Relaxed point defects in VAgCs2Te4 (Fddd)

Each is one defect in a periodic cell, named by the atoms that it adds and removes. Nearby atoms may have rearranged, and its site needn't be the most stable one. Unless it was free, the lattice is the bulk crystal's, which may come from another functional.

One Ag vacancy (Ag7Cs16Te32V8), relaxed in r2SCAN+rVV10:
63
Lattice="12.5995 0 0 0 14.9171 0 0 -22.3757 13.1414" pbc="T T T"
Cs 2.379 -1.819 1.442
Cs 5.496 5.549 1.442
Cs 8.611 -1.825 1.465
Cs 11.863 5.554 1.465
Te 11.969 0.362 1.78
Te 8.506 3.368 1.78
Te 2.551 7.843 1.788
Te 8.857 7.836 1.787
Te 5.323 10.804 1.788
Te 11.618 10.811 1.787
Te 5.592 0.501 1.908
Te 2.282 3.228 1.908
Ag 0.782 -5.594 3.285
V 3.937 -5.594 3.285
Ag 7.093 -5.594 3.285
V 10.237 -5.594 3.285
V 0.756 1.865 3.285
V 7.119 1.865 3.285
Ag 10.237 1.865 3.285
Te 2.282 0.501 4.663
Te 5.592 3.228 4.663
Te 5.323 -7.074 4.783
Te 11.618 -7.081 4.783
Te 2.551 -4.113 4.783
Te 8.857 -4.106 4.783
Te 8.506 0.362 4.791
Te 11.969 3.368 4.791
Cs 5.496 -1.819 5.129
Cs 11.863 -1.825 5.106
Cs 2.379 5.549 5.129
Cs 8.611 5.554 5.106
Cs 3.937 -13.052 7.97
Cs 10.237 -13.052 7.985
Cs 0.776 -5.584 8.01
Cs 7.099 -5.604 8.01
Te 6.876 -10.782 8.33
Te 0.999 -0.406 8.33
Te 0.589 -10.806 8.36
Te 10.411 -7.851 8.353
Te 4.109 -7.824 8.376
Te 3.766 -3.364 8.376
Te 10.063 -3.337 8.353
Te 7.285 -0.382 8.36
V 2.38 -16.782 9.856
Ag 5.525 -16.782 9.856
V 8.674 -16.782 9.856
Ag 11.835 -16.782 9.856
Ag 2.35 -9.323 9.856
V 5.495 -9.323 9.856
Ag 8.639 -9.323 9.856
V 11.8 -9.323 9.856
Te 3.766 -15.282 11.337
Te 4.109 -10.823 11.337
Te 7.285 -18.264 11.352
Te 0.999 -18.24 11.382
Te 10.063 -15.31 11.359
Te 10.411 -10.795 11.359
Te 6.876 -7.865 11.382
Te 0.589 -7.841 11.352
Cs 0.776 -13.062 11.702
Cs 7.099 -13.043 11.702
Cs 3.937 -5.594 11.742
Cs 10.237 -5.594 11.727
